Relaxed structures from a DFT study of an O vacancy near the interface of amorphous SiO2 on amorphous InGaZnO4

They can include metastable forms and reference structures, such as a clean host or a free molecule. Learned potentials proposed many of the starting structures, and made any amorphous part.

A reaction's end (Ga20H2In20O149Si35Zn20, charge +2), relaxed in r2SCAN:
246
Lattice="11 0 0 0 11 0 0 0 26.3236" pbc="T T T"
Si 9.272 10.149 0.109
O 7.576 10.024 0.19
O 4.639 10.317 0.177
O 6.671 1.944 0.419
O 9.707 0.604 0.534
Zn 0.452 5.818 0.52
O 1.525 7.509 0.521
Zn 8.783 2.209 0.618
O 4.609 3.808 0.582
Ga 6.212 0.209 0.691
O 2.12 2.56 0.736
O 1.961 10.441 0.838
In 5.386 5.847 0.91
O 9.553 6.039 1
O 6.653 7.497 1.152
O 9.969 9.084 1.155
Ga 0.853 8.804 1.843
In 8.647 7.584 1.917
Zn 2.983 3.934 1.962
In 1.806 1.074 2.185
O 9.007 3.323 2.184
O 1.066 4.827 2.187
O 5.979 10.905 2.478
Zn 4.545 9.466 2.62
O 4.282 5.483 2.679
Ga 10.654 3.748 2.824
O 2.633 8.517 2.817
O 10.883 7.606 3.104
O 5.971 2.944 3.215
O 0.625 10.307 3.24
O 0.387 2.124 3.305
O 3.411 10.996 3.318
O 3.099 2.587 3.45
Zn 7.833 2.65 3.501
Zn 3.637 7.063 3.706
O 8.119 8.633 3.654
Zn 7.375 10.373 3.715
Ga 5.536 4.625 3.792
Zn 0.796 6.054 3.841
In 4.93 1.303 3.944
O 7.004 5.736 3.946
Ga 2.197 9.859 4.118
O 5.076 8.32 4.22
O 8.486 0.952 4.253
O 10.325 4.705 4.441
In 10.587 0.739 4.63
In 9.919 8.402 4.8
Zn 6.808 7.534 4.854
O 2.378 6.286 4.955
Ga 2.504 2.284 5.19
O 6.094 10.905 5.201
In 8.383 5.057 5.397
O 1.586 0.703 5.513
O 4.784 4.674 5.463
O 7.349 3.19 5.633
O 2.598 9.185 5.737
O 4.191 1.878 5.933
O 8.612 7.081 5.88
Zn 4.918 9.361 5.945
O 9.973 10.174 5.859
H 10.288 2.293 6.033
O 1.828 3.717 6.134
O 0.193 7.336 6.12
In 7.558 1.077 6.196
Zn 10.921 3.853 6.197
Ga 3.137 5.061 6.263
Ga 1.939 7.649 6.513
Ga 5.625 3.591 6.772
O 6.186 8.036 6.904
O 9.538 4.91 7.248
H 9.49 2.475 7.329
In 1.977 10.655 7.349
O 3.125 6.538 7.409
Ga 9.972 6.831 7.444
O 6.131 1.903 7.61
O 4.219 10.19 7.582
Ga 4.511 0.999 7.698
O 6.636 4.949 7.675
O 3.972 4.044 7.797
Zn 9.86 10.158 7.809
O 7.794 10.784 7.878
Ga 7.415 8.86 8.001
Zn 5.396 6.527 8.068
O 8.971 2.382 8.157
O 1.637 8.765 8.245
O 9.185 8.348 8.261
O 2.81 1.372 8.412
O 0.265 0.206 8.53
Ga 8.037 4.047 8.556
Ga 2.613 3.195 8.676
O 0.359 6.365 8.718
O 0.779 3.418 8.923
Ga 6.937 1.056 9.292
Zn 10.605 1.833 9.336
In 2.316 7.056 9.412
O 4.484 7.496 9.488
Ga 10.839 4.888 9.603
O 5.131 0.599 9.674
O 6.851 8.918 9.746
O 7.031 2.946 9.814
In 4.794 9.499 9.811
O 8.989 4.936 9.877
Zn 0.959 9.6 10.015
O 3.457 3.098 10.409
Zn 5.345 3.715 10.547
O 6.16 5.567 10.715
O 3.199 5.735 10.738
O 2.919 10.064 10.749
O 7.817 0.461 10.788
In 3.205 1.084 10.913
O 10.371 10.207 10.901
In 8.438 9.393 11.043
O 9.915 2.276 11.197
O 1.402 8.011 11.162
O 0.477 4.96 11.335
Ga 7.941 5.685 11.27
Ga 4.734 6.59 11.336
Zn 2.335 4.262 11.562
O 8.848 7.219 11.695
In 7.871 2.329 11.783
O 1.348 1.526 11.888
Ga 10.704 0.706 11.959
O 4.81 8.383 12.03
O 5.769 2.469 12.186
Zn 10.416 3.819 12.507
In 0.306 6.83 12.47
O 7.89 4.35 12.564
In 2.757 8.883 12.751
O 3.64 1.132 13.002
O 7.649 9.381 12.992
O 4.629 5.556 13.104
Si 5.164 1.499 13.427
O 5.955 0.085 13.504
O 2.439 4.129 13.491
O 2.286 6.817 13.452
Ga 5.803 9.084 13.523
O 9.943 10.946 13.477
Zn 8.553 7.748 13.636
O 10.261 5.457 13.653
O 10.446 8.295 13.72
O 1.387 10.104 13.747
O 10.836 2.59 13.945
In 6.163 4.166 13.9
Si 3.187 5.539 13.941
Zn 7.892 0.052 14.009
In 1.944 2.039 13.95
O 8.25 1.971 13.968
Si 10.876 9.783 14.194
O 6.618 7.594 14.413
O 4.133 9.173 14.487
O 5.256 2.488 14.67
Si 9.517 2.459 14.9
Si 9.803 5.379 15.202
O 8.684 6.567 15.43
O 9.145 3.929 15.478
O 3.475 5.6 15.521
O 6.444 5.172 15.596
Si 7.025 6.635 15.669
O 10.402 9.912 15.754
O 2.121 1.97 15.926
O 9.838 1.469 16.127
O 0.082 5.614 16.13
Si 4.103 9.654 16.061
O 5.432 10.571 16.208
O 7.927 10.787 16.369
O 2.783 10.475 16.462
Si 9.551 10.96 16.642
Si 2.478 0.955 17.104
O 4.409 3.684 17.054
Si 3.616 5.071 17.05
O 6.69 7.328 17.078
O 4.289 8.43 17.083
Si 6.534 0.159 17.215
O 6.32 1.749 17.404
Si 0.603 5.491 17.648
O 2.114 4.917 17.657
Si 5.292 7.457 17.899
O 3.788 1.367 17.986
Si 4.962 2.483 17.955
O 4.48 6.071 17.993
O 1.249 0.87 18.15
O 9.885 10.762 18.191
O 0.576 6.994 18.253
O 10.591 4.551 18.496
O 6.506 10.462 18.673
Si 10.921 0.706 19.031
O 10.093 2.077 19.25
O 5.758 8.044 19.341
O 5.329 3.06 19.429
O 2.595 8.097 19.581
Si 1.139 7.393 19.703
Si 10.338 3.578 19.763
Si 5.875 9.585 19.882
O 4.34 9.954 20.27
O 0.288 0.055 20.449
O 3.11 4.056 20.412
O 0.156 8.425 20.468
O 1.299 6.044 20.569
O 0.646 3.52 20.7
Si 4.684 3.856 20.666
O 9.094 4.101 20.685
Si 3.328 8.827 20.835
O 5.283 5.353 20.878
Si 1.76 4.596 21.088
O 6.699 9.789 21.249
Si 0.61 9.74 21.316
O 4.048 7.665 21.728
O 2.183 9.587 21.687
O 4.901 3.019 22.032
Si 5.015 6.415 22.069
Si 8.792 3.981 22.268
O 6.469 6.993 22.437
O 7.487 3.082 22.539
O 1.919 4.736 22.686
O 10.826 9.84 22.708
Si 6.732 10.395 22.77
O 6.046 0.857 22.866
O 8.894 8.077 22.866
Si 6.063 2.455 22.993
O 10.115 3.415 23.006
O 8.542 5.436 23.009
O 8.316 10.645 23.066
Si 7.855 6.906 23.216
O 4.37 5.586 23.341
Si 9.424 9.527 23.398
Si 2.918 5.071 23.891
O 6.069 9.423 23.866
O 5.722 2.904 24.522
Si 10.531 3.446 24.571
O 2.355 6.344 24.749
O 0.699 2.362 24.836
O 2.947 3.705 24.789
O 7.581 6.944 24.832
O 9.669 9.532 24.993
O 2.775 9.11 25.099
O 2.933 0.932 25.18
O 10.875 4.943 25.154
O 9.101 3.19 25.339
Si 2.207 2.397 25.435
In 8.687 5.289 25.632
In 6.205 8.459 25.627
Si 2.73 7.591 25.712
Si 3.061 10.485 25.939
Si 5.903 3.257 26.083
O 4.29 7.333 26.199
O 6.846 4.586 26.307

A reaction's end (Ga20H2In20O149Si35Zn20, charge +2), relaxed in r2SCAN:
246
Lattice="11 0 0 0 11 0 0 0 26.3236" pbc="T T T"
Si 9.277 10.148 0.121
O 7.587 10.001 0.185
O 4.686 10.307 0.171
O 6.69 1.935 0.43
Zn 0.432 5.803 0.546
O 1.513 7.498 0.481
O 9.689 0.591 0.604
O 4.623 3.793 0.578
Ga 6.255 0.2 0.733
Zn 8.798 2.219 0.656
O 2.155 2.542 0.733
O 2.008 10.433 0.822
In 5.384 5.835 0.898
O 9.527 6.072 0.993
O 6.576 7.541 1.182
O 9.97 9.062 1.153
Ga 0.855 8.781 1.775
In 8.576 7.604 1.889
Zn 3.022 3.909 1.958
In 1.895 1.059 2.192
O 9.016 3.324 2.227
O 1.069 4.785 2.186
O 6.055 10.877 2.522
Zn 4.664 9.428 2.616
O 4.323 5.445 2.685
O 2.793 8.441 2.712
Ga 10.674 3.7 2.872
O 10.994 7.597 3.105
O 5.978 2.896 3.213
O 0.742 10.248 3.152
O 0.389 2.055 3.283
O 3.099 2.56 3.441
O 3.468 10.956 3.352
Zn 7.846 2.635 3.545
Zn 3.739 7.028 3.724
O 8.159 8.636 3.658
Ga 5.585 4.587 3.799
Zn 0.89 6.022 3.791
Zn 7.434 10.392 3.838
O 7.026 5.736 3.93
In 4.962 1.273 4.024
Ga 2.302 9.692 4.006
O 5.116 8.342 4.296
O 8.579 0.983 4.359
In 10.63 0.529 4.471
O 10.364 4.671 4.484
In 9.949 8.274 4.799
O 2.43 6.307 4.937
Zn 6.83 7.518 4.89
Ga 2.466 2.301 5.175
O 6.195 10.966 5.289
In 8.4 5.046 5.401
O 4.81 4.665 5.466
O 1.431 0.84 5.582
O 7.339 3.232 5.586
O 2.417 9.206 5.711
O 10.061 10.058 5.827
O 4.12 1.839 5.934
O 8.58 7.07 5.893
Zn 5.022 9.391 6
O 1.863 3.778 6.113
O 0.173 7.146 6.14
H 10.753 2.271 6.214
In 7.686 1.21 6.332
Ga 3.186 5.106 6.274
Zn 0.098 4.33 6.354
Ga 1.879 7.663 6.539
H 10.122 2.399 6.63
Ga 5.616 3.621 6.815
O 6.195 8.01 6.97
O 9.533 4.943 7.275
In 1.926 10.682 7.31
O 3.008 6.531 7.437
Ga 9.936 6.844 7.523
O 4.158 10.187 7.534
O 6.083 1.937 7.6
Ga 4.495 0.986 7.705
O 6.673 4.932 7.707
O 3.966 4.062 7.811
Zn 9.854 10.148 7.782
O 7.785 10.749 7.905
Ga 7.406 8.874 8.041
O 8.794 2.273 8.056
O 1.579 8.778 8.231
Zn 5.559 6.5 8.258
O 9.177 8.358 8.288
O 2.794 1.371 8.429
O 0.225 0.233 8.496
Ga 8.04 3.928 8.559
Ga 2.589 3.198 8.666
O 0.74 3.444 8.847
O 0.309 6.382 8.791
Zn 10.427 1.877 9.143
Ga 6.978 1.081 9.281
In 2.294 7.061 9.421
O 4.457 7.502 9.49
O 5.148 0.577 9.634
Ga 10.81 4.87 9.633
O 6.837 8.867 9.785
In 4.791 9.498 9.837
O 6.964 2.95 9.857
O 8.958 4.891 9.873
Zn 0.94 9.601 9.997
O 3.42 3.102 10.405
Zn 5.299 3.722 10.557
O 6.126 5.6 10.665
O 2.901 10.064 10.736
O 7.789 0.456 10.815
O 3.175 5.737 10.752
In 3.159 1.085 10.888
O 10.347 10.203 10.861
O 9.873 2.305 11.138
In 8.425 9.39 11.058
Ga 7.908 5.676 11.248
O 1.388 8.021 11.169
O 0.464 4.947 11.35
Ga 4.701 6.593 11.361
Zn 2.318 4.257 11.576
O 8.825 7.204 11.686
In 7.838 2.336 11.789
Ga 10.66 0.733 11.871
O 1.314 1.538 11.876
O 4.783 8.39 12.037
O 5.731 2.479 12.206
Zn 10.383 3.813 12.499
In 0.289 6.828 12.467
O 7.838 4.362 12.56
In 2.73 8.895 12.755
O 3.607 1.119 12.981
O 7.63 9.373 13.005
O 4.609 5.55 13.105
Si 5.123 1.49 13.428
O 9.922 10.973 13.416
O 5.927 0.081 13.497
O 2.421 4.121 13.502
O 2.266 6.815 13.454
Ga 5.779 9.086 13.532
Zn 8.532 7.732 13.628
O 10.235 5.463 13.651
O 10.422 8.318 13.682
O 1.367 10.128 13.742
In 1.902 2.014 13.935
O 10.803 2.604 13.944
In 6.13 4.144 13.915
Si 3.163 5.535 13.944
Zn 7.873 0.061 13.98
O 8.213 1.982 13.973
Si 10.844 9.811 14.15
O 6.579 7.582 14.404
O 4.103 9.175 14.492
O 5.21 2.467 14.681
Si 9.486 2.471 14.898
Si 9.776 5.385 15.199
O 8.657 6.576 15.42
O 9.111 3.939 15.477
O 3.459 5.604 15.523
O 6.426 5.164 15.599
Si 6.995 6.632 15.661
O 10.363 9.935 15.709
O 2.104 1.968 15.91
O 9.808 1.483 16.126
O 0.051 5.617 16.135
Si 4.075 9.655 16.066
O 5.406 10.569 16.208
O 7.903 10.789 16.364
O 2.756 10.477 16.472
Si 9.526 10.969 16.624
Si 3.595 5.07 17.049
Si 2.457 0.964 17.098
O 4.396 3.689 17.056
O 6.662 7.327 17.07
O 4.261 8.432 17.089
Si 6.513 0.159 17.208
O 6.303 1.749 17.395
O 2.092 4.905 17.649
Si 0.582 5.482 17.648
Si 5.267 7.457 17.897
O 3.769 1.374 17.981
Si 4.948 2.483 17.95
O 4.452 6.073 17.997
O 1.228 0.9 18.146
O 9.877 10.762 18.169
O 0.567 6.984 18.26
O 10.574 4.542 18.501
O 6.489 10.464 18.668
Si 10.901 0.708 19.022
O 10.062 2.07 19.268
O 5.743 8.043 19.337
O 5.329 3.054 19.425
O 2.591 8.085 19.588
Si 1.136 7.378 19.708
Si 10.327 3.572 19.771
Si 5.865 9.584 19.876
O 4.332 9.953 20.274
O 0.277 0.038 20.43
O 3.111 4.04 20.407
O 0.151 8.406 20.474
O 1.299 6.027 20.571
O 0.645 3.501 20.693
Si 4.687 3.853 20.66
O 9.103 4.117 20.712
Si 3.324 8.823 20.837
O 5.277 5.355 20.866
Si 1.76 4.576 21.081
O 6.7 9.785 21.238
Si 0.602 9.731 21.307
O 4.052 7.666 21.733
O 2.175 9.582 21.685
O 4.916 3.027 22.033
Si 5.017 6.412 22.062
Si 8.802 3.983 22.294
O 6.478 6.976 22.436
O 7.5 3.076 22.553
O 1.921 4.705 22.68
O 10.817 9.841 22.697
Si 6.726 10.39 22.759
O 6.046 0.855 22.854
O 8.895 8.07 22.908
Si 6.071 2.451 22.993
O 10.126 3.416 23.028
O 8.54 5.429 23.065
O 8.306 10.636 23.072
Si 7.844 6.907 23.247
O 4.372 5.577 23.331
Si 9.426 9.533 23.407
O 6.054 9.414 23.845
Si 2.921 5.061 23.877
O 5.738 2.89 24.528
Si 10.546 3.431 24.592
O 2.342 6.345 24.709
O 0.719 2.349 24.846
O 2.959 3.705 24.789
O 7.55 6.95 24.86
O 9.702 9.574 24.997
O 2.809 9.105 25.085
O 2.972 0.928 25.169
O 10.883 4.93 25.177
Si 2.234 2.387 25.433
O 9.118 3.172 25.363
In 8.693 5.281 25.621
In 6.158 8.476 25.621
Si 2.731 7.579 25.679
Si 3.103 10.479 25.926
Si 5.921 3.242 26.088
O 4.285 7.296 26.164
O 6.86 4.577 26.316

A reaction's end (Ga20H2In20O149Si35Zn20, charge +2), relaxed in HSE06:
246
Lattice="11 0 0 0 11 0 0 0 26.3236" pbc="T T T"
O 6.835 4.592 -0.001
Si 9.255 10.143 0.082
O 7.561 10.021 0.183
O 4.617 10.354 0.151
O 6.651 1.946 0.417
O 9.688 0.601 0.471
Zn 0.436 5.842 0.514
O 1.532 7.522 0.53
Zn 8.775 2.209 0.576
O 4.602 3.821 0.572
Ga 6.191 0.207 0.675
O 2.117 2.546 0.726
O 1.961 10.449 0.837
In 5.372 5.851 0.906
O 9.539 6.063 1.006
O 6.671 7.476 1.108
O 9.961 9.099 1.142
Ga 0.859 8.821 1.845
In 8.643 7.617 1.895
Zn 2.977 3.923 1.955
In 1.808 1.073 2.181
O 9.019 3.301 2.162
O 1.052 4.823 2.175
O 5.963 10.901 2.464
Zn 4.529 9.479 2.643
O 4.298 5.487 2.681
Ga 10.654 3.737 2.816
O 2.635 8.529 2.828
O 10.892 7.628 3.108
O 5.963 2.935 3.246
O 0.632 10.32 3.225
O 3.397 0.004 3.333
O 0.381 2.112 3.293
O 3.086 2.58 3.444
Zn 7.828 2.642 3.466
O 8.119 8.637 3.637
Zn 3.631 7.064 3.714
Zn 7.368 10.382 3.705
Ga 5.529 4.619 3.808
Zn 0.791 6.055 3.824
In 4.913 1.302 3.946
O 6.996 5.718 3.963
Ga 2.183 9.866 4.128
O 5.074 8.321 4.229
O 8.477 0.962 4.259
O 10.315 4.699 4.425
In 10.578 0.736 4.616
Zn 6.81 7.529 4.837
In 9.908 8.387 4.795
O 2.369 6.288 4.958
Ga 2.487 2.272 5.184
O 6.089 10.919 5.188
In 8.393 5.059 5.386
O 1.56 0.7 5.518
O 4.772 4.668 5.475
O 7.347 3.216 5.657
O 2.568 9.189 5.745
O 9.974 10.163 5.82
O 4.161 1.845 5.916
O 8.608 7.075 5.859
Zn 4.927 9.368 5.95
H 10.26 2.288 6.017
O 1.818 3.717 6.106
O 0.182 7.346 6.129
In 7.523 1.108 6.178
Zn 10.914 3.858 6.184
Ga 3.121 5.056 6.268
Ga 1.926 7.649 6.518
Ga 5.629 3.624 6.796
O 6.196 8.055 6.914
O 9.531 4.926 7.24
H 9.475 2.485 7.329
O 3.087 6.527 7.418
Ga 9.968 6.838 7.448
In 1.967 10.657 7.353
O 6.108 1.921 7.598
O 4.211 10.201 7.578
Ga 4.494 1.011 7.684
O 6.629 4.96 7.712
O 3.95 4.029 7.788
Zn 9.856 10.172 7.767
O 7.787 10.817 7.848
Ga 7.417 8.897 7.996
Zn 5.428 6.558 8.092
O 8.981 2.404 8.165
O 9.175 8.364 8.233
O 1.647 8.774 8.264
O 2.801 1.368 8.407
O 0.255 0.205 8.519
Ga 8.044 4.055 8.559
Ga 2.613 3.183 8.693
O 0.346 6.381 8.736
O 0.787 3.434 8.944
Ga 6.929 1.06 9.285
Zn 10.609 1.839 9.33
In 2.315 7.06 9.415
O 4.479 7.515 9.492
Ga 10.844 4.902 9.621
O 5.128 0.605 9.658
O 6.842 8.966 9.732
O 7.037 2.944 9.806
In 4.778 9.517 9.776
O 8.993 4.936 9.883
Zn 0.952 9.582 10.035
O 3.456 3.086 10.418
Zn 5.356 3.707 10.562
O 6.151 5.571 10.713
O 3.205 5.747 10.736
O 7.825 0.472 10.771
O 2.943 10.07 10.768
In 3.215 1.082 10.945
O 10.359 10.203 10.904
In 8.42 9.405 11.048
O 9.93 2.265 11.211
O 1.423 8.002 11.187
Ga 7.929 5.688 11.264
Ga 4.735 6.598 11.338
O 0.485 4.97 11.35
Zn 2.352 4.276 11.566
O 8.788 7.237 11.684
In 7.884 2.328 11.77
O 1.361 1.492 11.919
Ga 10.71 0.692 11.967
O 4.814 8.366 12.057
O 5.79 2.449 12.172
Zn 10.43 3.813 12.514
O 7.876 4.346 12.549
In 0.36 6.817 12.515
In 2.781 8.876 12.762
O 3.659 1.168 13.017
O 7.649 9.395 12.992
O 4.645 5.539 13.108
Si 5.191 1.509 13.428
O 5.96 0.089 13.521
O 2.455 4.13 13.495
O 2.318 6.808 13.468
Ga 5.816 9.082 13.534
O 9.971 10.933 13.488
Zn 8.556 7.748 13.625
O 10.262 5.457 13.657
O 10.448 8.28 13.714
O 1.402 10.05 13.768
O 8.289 1.965 13.947
In 6.192 4.181 13.906
Zn 7.9 0.056 14.02
In 1.96 2.053 13.964
O 10.863 2.595 13.958
Si 3.213 5.527 13.951
Si 10.887 9.76 14.201
O 6.655 7.616 14.446
O 4.155 9.178 14.5
O 5.308 2.505 14.657
Si 9.539 2.448 14.897
Si 9.815 5.368 15.209
O 8.708 6.557 15.446
O 9.16 3.916 15.475
O 3.496 5.585 15.527
O 6.466 5.187 15.59
Si 7.057 6.639 15.687
O 10.393 9.889 15.754
O 2.139 1.931 15.927
O 9.85 1.451 16.117
O 0.098 5.595 16.13
Si 4.128 9.647 16.074
O 5.444 10.575 16.229
O 7.933 10.794 16.389
O 2.805 10.451 16.488
Si 9.559 10.949 16.643
Si 2.494 0.933 17.114
O 4.415 3.679 17.068
Si 3.633 5.07 17.058
O 6.725 7.312 17.104
O 4.328 8.416 17.079
Si 6.543 0.162 17.236
O 6.324 1.749 17.429
Si 0.614 5.485 17.649
O 2.13 4.931 17.659
Si 5.32 7.448 17.907
O 3.795 1.363 17.995
Si 4.963 2.479 17.971
O 4.502 6.068 17.994
O 1.269 0.846 18.158
O 9.904 10.75 18.186
O 0.565 6.986 18.255
O 10.61 4.536 18.49
O 6.513 10.463 18.689
Si 10.937 0.689 19.029
O 10.12 2.063 19.236
O 5.772 8.045 19.347
O 5.315 3.056 19.444
O 2.58 8.098 19.575
Si 1.13 7.387 19.702
Si 10.346 3.562 19.752
Si 5.872 9.584 19.887
O 4.334 9.941 20.263
O 3.1 4.045 20.447
O 0.287 0.04 20.451
O 0.15 8.414 20.472
O 1.3 6.038 20.56
O 0.637 3.522 20.708
Si 4.674 3.846 20.683
O 9.083 4.064 20.652
Si 3.319 8.82 20.826
O 5.272 5.342 20.887
Si 1.746 4.597 21.1
Si 0.607 9.727 21.317
O 6.685 9.8 21.256
O 4.033 7.656 21.713
O 2.179 9.579 21.683
O 4.903 3.006 22.041
Si 4.996 6.41 22.066
Si 8.782 3.975 22.236
O 6.442 6.995 22.445
O 7.486 3.072 22.528
O 1.888 4.758 22.696
O 10.823 9.823 22.708
O 8.874 8.076 22.833
Si 6.735 10.399 22.774
O 6.052 0.857 22.893
O 8.529 5.442 22.924
Si 6.069 2.454 22.999
O 10.102 3.429 22.992
O 8.32 10.643 23.05
Si 7.85 6.893 23.178
O 4.342 5.588 23.334
Si 9.414 9.513 23.38
Si 2.898 5.076 23.894
O 6.084 9.426 23.872
O 5.734 2.92 24.522
Si 10.508 3.48 24.554
O 0.668 2.398 24.842
O 2.927 3.705 24.781
O 2.353 6.343 24.771
O 7.595 6.919 24.797
O 9.635 9.496 24.977
O 10.838 4.974 25.142
O 2.765 9.113 25.099
O 2.882 0.931 25.152
O 9.08 3.227 25.321
Si 2.18 2.4 25.425
In 6.231 8.437 25.602
In 8.671 5.303 25.656
Si 2.732 7.6 25.717
Si 3.045 10.497 25.925
Si 5.897 3.265 26.084
O 4.294 7.342 26.196

A reaction's end (Ga20H2In20O149Si35Zn20, charge +2), relaxed in HSE06:
246
Lattice="11 0 0 0 11 0 0 0 26.3236" pbc="T T T"
Si 9.261 10.149 0.09
O 4.673 10.338 0.136
O 7.574 10 0.179
O 6.669 1.94 0.428
O 9.671 0.596 0.539
Zn 0.412 5.825 0.541
O 1.516 7.514 0.487
Zn 8.786 2.224 0.629
O 4.616 3.808 0.564
Ga 6.235 0.201 0.718
O 2.156 2.532 0.724
O 2.015 10.443 0.823
In 5.369 5.839 0.891
O 9.507 6.103 0.99
O 6.588 7.524 1.136
O 9.964 9.083 1.136
Ga 0.85 8.8 1.77
In 8.563 7.643 1.858
Zn 3.017 3.901 1.952
In 1.898 1.061 2.188
O 9.021 3.304 2.219
O 1.05 4.786 2.176
O 6.042 10.876 2.509
Zn 4.651 9.444 2.647
O 4.337 5.448 2.684
O 2.802 8.453 2.723
Ga 10.672 3.691 2.867
O 0.006 7.622 3.108
O 0.745 10.261 3.14
O 5.965 2.888 3.24
O 0.384 2.044 3.267
O 3.083 2.556 3.437
O 3.454 10.965 3.372
Zn 7.841 2.642 3.543
O 8.16 8.648 3.632
Zn 3.735 7.029 3.73
Ga 5.576 4.581 3.813
Zn 0.882 6.026 3.778
Zn 7.434 10.412 3.828
O 7.015 5.721 3.941
In 4.947 1.274 4.033
Ga 2.288 9.694 4.009
O 5.116 8.343 4.308
O 8.582 0.996 4.372
In 10.626 0.53 4.46
O 10.353 4.666 4.473
In 9.938 8.268 4.786
O 2.421 6.311 4.937
Zn 6.834 7.515 4.862
Ga 2.449 2.295 5.171
O 6.198 10.987 5.279
In 8.406 5.056 5.391
O 4.795 4.66 5.476
O 1.398 0.852 5.595
O 7.347 3.258 5.588
O 2.37 9.217 5.715
O 10.047 10.053 5.788
O 4.088 1.812 5.923
O 8.574 7.071 5.862
Zn 5.048 9.404 6.008
O 1.849 3.783 6.086
O 0.161 7.166 6.142
H 10.784 2.256 6.248
In 7.669 1.243 6.328
Zn 0.08 4.318 6.341
Ga 3.164 5.105 6.275
Ga 1.866 7.671 6.546
H 10.133 2.411 6.624
Ga 5.605 3.649 6.838
O 6.209 8.031 6.986
O 9.527 4.966 7.268
In 1.918 10.688 7.315
O 2.978 6.526 7.439
Ga 9.939 6.85 7.522
O 4.146 10.196 7.523
O 6.062 1.957 7.584
Ga 4.482 0.994 7.695
O 6.661 4.936 7.736
Zn 9.853 10.154 7.739
O 3.936 4.052 7.803
O 7.777 10.776 7.89
O 8.797 2.294 8.034
Ga 7.412 8.904 8.046
O 1.59 8.785 8.248
Zn 5.578 6.534 8.265
O 9.172 8.369 8.259
O 2.788 1.366 8.431
O 0.215 0.227 8.485
Ga 8.039 3.928 8.559
Ga 2.582 3.184 8.681
O 0.302 6.392 8.802
O 0.74 3.453 8.863
Zn 10.423 1.878 9.131
Ga 6.968 1.071 9.28
In 2.295 7.063 9.422
O 4.452 7.517 9.495
O 5.148 0.572 9.612
Ga 10.81 4.881 9.643
O 6.971 2.935 9.848
O 6.831 8.905 9.781
In 4.778 9.508 9.816
O 8.959 4.883 9.875
Zn 0.929 9.579 10.015
O 3.415 3.089 10.412
Zn 5.309 3.708 10.569
O 6.116 5.596 10.668
O 3.178 5.747 10.749
O 7.794 0.46 10.808
O 2.922 10.069 10.757
In 3.156 1.083 10.916
O 10.335 10.195 10.867
O 9.881 2.29 11.149
In 8.409 9.397 11.07
Ga 7.899 5.673 11.242
O 1.405 8.009 11.19
O 0.467 4.955 11.358
Ga 4.701 6.595 11.362
Zn 2.329 4.27 11.577
O 8.771 7.213 11.678
In 7.846 2.332 11.778
Ga 10.661 0.718 11.882
O 1.319 1.506 11.906
O 4.783 8.372 12.06
O 5.748 2.461 12.193
Zn 10.393 3.804 12.501
O 7.827 4.353 12.547
In 0.334 6.815 12.506
In 2.748 8.884 12.765
O 3.62 1.151 12.993
O 7.627 9.379 13.01
O 4.62 5.534 13.108
Si 5.144 1.496 13.426
O 9.944 10.955 13.428
O 5.927 0.082 13.508
O 2.433 4.121 13.503
O 2.291 6.805 13.468
Ga 5.787 9.08 13.542
Zn 8.53 7.725 13.621
O 10.237 5.459 13.654
O 10.42 8.3 13.677
O 1.377 10.072 13.761
In 1.916 2.029 13.947
In 6.152 4.153 13.916
Zn 7.875 0.06 13.992
O 8.247 1.973 13.953
O 10.824 2.605 13.953
Si 3.184 5.523 13.951
Si 10.85 9.785 14.158
O 6.606 7.596 14.434
O 4.121 9.177 14.503
O 5.253 2.48 14.667
Si 9.504 2.458 14.893
Si 9.785 5.371 15.203
O 8.675 6.561 15.432
O 9.125 3.923 15.474
O 3.474 5.588 15.527
O 6.443 5.17 15.592
Si 7.02 6.629 15.677
O 10.351 9.91 15.71
O 2.117 1.929 15.911
O 9.82 1.463 16.114
O 0.06 5.599 16.136
Si 4.095 9.647 16.076
O 5.415 10.572 16.225
O 7.906 10.796 16.38
O 2.775 10.453 16.496
Si 9.531 10.956 16.625
Si 2.469 0.942 17.107
O 4.397 3.683 17.069
Si 3.606 5.068 17.056
O 6.692 7.305 17.093
O 4.297 8.418 17.083
Si 6.519 0.161 17.225
O 6.302 1.748 17.418
Si 0.587 5.477 17.649
O 2.102 4.917 17.651
Si 5.292 7.445 17.902
O 3.771 1.368 17.989
Si 4.945 2.478 17.964
O 4.468 6.069 17.996
O 1.241 0.877 18.152
O 9.89 10.752 18.165
O 0.555 6.976 18.259
O 10.587 4.53 18.498
O 6.494 10.463 18.678
Si 10.912 0.693 19.02
O 10.082 2.058 19.256
O 5.755 8.042 19.34
O 5.312 3.048 19.438
O 2.575 8.085 19.58
Si 1.127 7.372 19.705
Si 10.33 3.559 19.763
Si 5.862 9.581 19.877
O 4.326 9.94 20.263
O 0.273 0.025 20.431
O 3.099 4.027 20.438
O 0.145 8.397 20.476
O 1.298 6.021 20.56
O 0.634 3.503 20.702
Si 4.674 3.842 20.674
O 9.092 4.088 20.687
Si 3.314 8.816 20.826
O 5.262 5.344 20.871
Si 1.745 4.577 21.091
O 6.686 9.794 21.239
Si 0.599 9.72 21.305
O 4.038 7.659 21.717
O 2.171 9.576 21.678
O 4.915 3.015 22.039
Si 4.998 6.407 22.056
Si 8.791 3.978 22.269
O 6.452 6.975 22.435
O 7.497 3.069 22.542
O 1.891 4.729 22.687
O 10.816 9.824 22.695
Si 6.729 10.393 22.757
O 6.051 0.854 22.872
O 8.877 8.068 22.873
Si 6.074 2.449 22.996
O 10.111 3.425 23.019
O 8.528 5.433 23.001
O 8.311 10.634 23.049
Si 7.838 6.897 23.212
O 4.344 5.582 23.322
Si 9.416 9.519 23.385
O 6.069 9.415 23.844
Si 2.9 5.069 23.878
O 5.745 2.901 24.525
Si 10.523 3.462 24.581
O 2.338 6.346 24.727
O 2.939 3.707 24.779
O 7.557 6.934 24.826
O 0.691 2.383 24.855
O 9.668 9.543 24.978
O 2.928 0.929 25.145
O 2.797 9.11 25.084
O 10.848 4.96 25.166
Si 2.21 2.391 25.423
O 9.099 3.209 25.353
In 8.675 5.299 25.633
In 6.169 8.463 25.597
Si 2.729 7.589 25.683
Si 3.092 10.49 25.912
Si 5.914 3.251 26.085
O 4.283 7.306 26.159
O 6.847 4.586 26.321
